Relaxed surfaces of NiAg2In6 (P-3m1)

Miller indices refer to the conventional cell with roughly a = 4.5 Å, c = 11.3 Å. A slab's termination, or an adsorbate's site, needn't be the most stable one. Unless it was free, the lattice is the bulk crystal's, which may come from another functional.

A (0001) slab (2 Ag, 6 In and 1 Ni atoms), relaxed in r2SCAN:
9
Lattice="4.5373 0 0 -2.2687 3.9294 0 0 0 23.831" pbc="T T F"
In 0 2.62 7.057
Ag 2.269 1.31 8.134
In 0 0 9.316
In 2.269 1.31 11.133
Ni 0 0 11.916
In 0 2.62 12.698
In 0 0 14.515
Ag 0 2.62 15.697
In 2.269 1.31 16.774

A (0001) slab with CO2H added as an adsorbate (6 Ag, 1 C, 1 H, 18 In, 3 Ni and 2 O atoms), relaxed in r2SCAN with the first 15 atoms held:
31
Lattice="0 7.8589 0 -6.806 3.9294 0 0 0 23.831" pbc="T T F"
In -4.537 2.62 5.807
In 0 2.62 5.807
In -2.269 6.549 5.807
Ag -2.269 1.31 6.884
Ag -4.537 5.239 6.884
Ag 0 5.239 6.884
In 0 0 8.066
In -2.269 3.929 8.066
In -4.537 7.859 8.066
In -2.269 1.31 9.883
In -4.537 5.239 9.883
In 0 5.239 9.883
Ni 0 0 10.666
Ni -2.269 3.929 10.666
Ni -4.537 7.859 10.666
In -4.538 2.62 11.437
In -0.005 2.606 11.438
In -2.261 6.548 11.368
In -2.245 3.923 13.253
In -4.614 7.869 13.261
In -6.779 11.771 13.271
Ag -2.385 6.564 14.237
Ag -4.381 2.571 14.449
Ag -0.023 2.58 14.451
In -0.03 5.297 15.138
In -4.559 5.199 15.494
In -2.066 8.958 15.705
C -0.331 6.17 17.21
O -0.862 7.242 17.451
O -6.646 9.356 18.221
H -0.008 5.917 19.048

A (0001) slab (6 Ag, 18 In and 3 Ni atoms), relaxed in r2SCAN with the first 15 atoms held:
27
Lattice="0 7.8589 0 -6.806 3.9294 0 0 0 23.831" pbc="T T F"
In -4.537 2.62 5.807
In 0 2.62 5.807
In -2.269 6.549 5.807
Ag -2.269 1.31 6.884
Ag -4.537 5.239 6.884
Ag 0 5.239 6.884
In 0 0 8.066
In -2.269 3.929 8.066
In -4.537 7.859 8.066
In -2.269 1.31 9.883
In -4.537 5.239 9.883
In 0 5.239 9.883
Ni 0 0 10.666
Ni -2.269 3.929 10.666
Ni -4.537 7.859 10.666
In -4.538 2.62 11.466
In 0 2.619 11.466
In -2.268 6.549 11.466
In -6.805 3.929 13.257
In -2.268 3.927 13.256
In -4.536 7.858 13.256
Ag -6.804 6.55 14.437
Ag -2.268 6.546 14.435
Ag -4.536 10.476 14.437
In -4.537 5.238 15.493
In 0 5.239 15.496
In -2.267 9.166 15.492

A (0001) slab with CO2H added as an adsorbate (6 Ag, 1 C, 1 H, 18 In, 3 Ni and 2 O atoms), relaxed in r2SCAN with the first 15 atoms held:
31
Lattice="0 7.8589 0 -6.806 3.9294 0 0 0 23.831" pbc="T T F"
In -4.537 2.62 5.807
In 0 2.62 5.807
In -2.269 6.549 5.807
Ag -2.269 1.31 6.884
Ag -4.537 5.239 6.884
Ag 0 5.239 6.884
In 0 0 8.066
In -2.269 3.929 8.066
In -4.537 7.859 8.066
In -2.269 1.31 9.883
In -4.537 5.239 9.883
In 0 5.239 9.883
Ni 0 0 10.666
Ni -2.269 3.929 10.666
Ni -4.537 7.859 10.666
In -2.279 6.554 11.337
In -4.525 2.615 11.448
In -6.796 6.541 11.45
In -6.753 3.903 13.246
In -2.221 3.901 13.245
In -4.597 7.89 13.279
Ag -2.165 6.494 14.182
Ag -0.078 2.567 14.497
Ag -4.528 2.698 14.49
In -4.457 5.411 15.327
In -2.389 9.004 15.363
In -6.758 9.139 15.521
O -3.92 6.139 17.361
O -2.801 8.116 17.374
C -3.313 7.098 17.901
H -3.219 7.036 18.999

A (0001) slab with CO2H added as an adsorbate (6 Ag, 1 C, 1 H, 18 In, 3 Ni and 2 O atoms), relaxed in r2SCAN with the first 15 atoms held:
31
Lattice="0 7.8589 0 -6.806 3.9294 0 0 0 23.831" pbc="T T F"
In -4.537 2.62 5.807
In 0 2.62 5.807
In -2.269 6.549 5.807
Ag -2.269 1.31 6.884
Ag -4.537 5.239 6.884
Ag 0 5.239 6.884
In 0 0 8.066
In -2.269 3.929 8.066
In -4.537 7.859 8.066
In -2.269 1.31 9.883
In -4.537 5.239 9.883
In 0 5.239 9.883
Ni 0 0 10.666
Ni -2.269 3.929 10.666
Ni -4.537 7.859 10.666
In -6.789 6.547 11.423
In -2.274 6.546 11.433
In -4.545 10.469 11.455
In -0.031 0.018 13.237
In -2.266 3.834 13.247
In -4.518 7.816 13.255
Ag -0.047 2.67 14.398
Ag -2.158 6.407 14.401
Ag -4.585 10.343 14.445
In -4.542 5.171 15.072
In -2.311 9.032 15.412
In -6.772 9.78 16.092
O -6.444 7.36 16.701
O -4.939 5.759 17.183
C -5.676 6.737 17.475
H -5.638 7.065 18.527
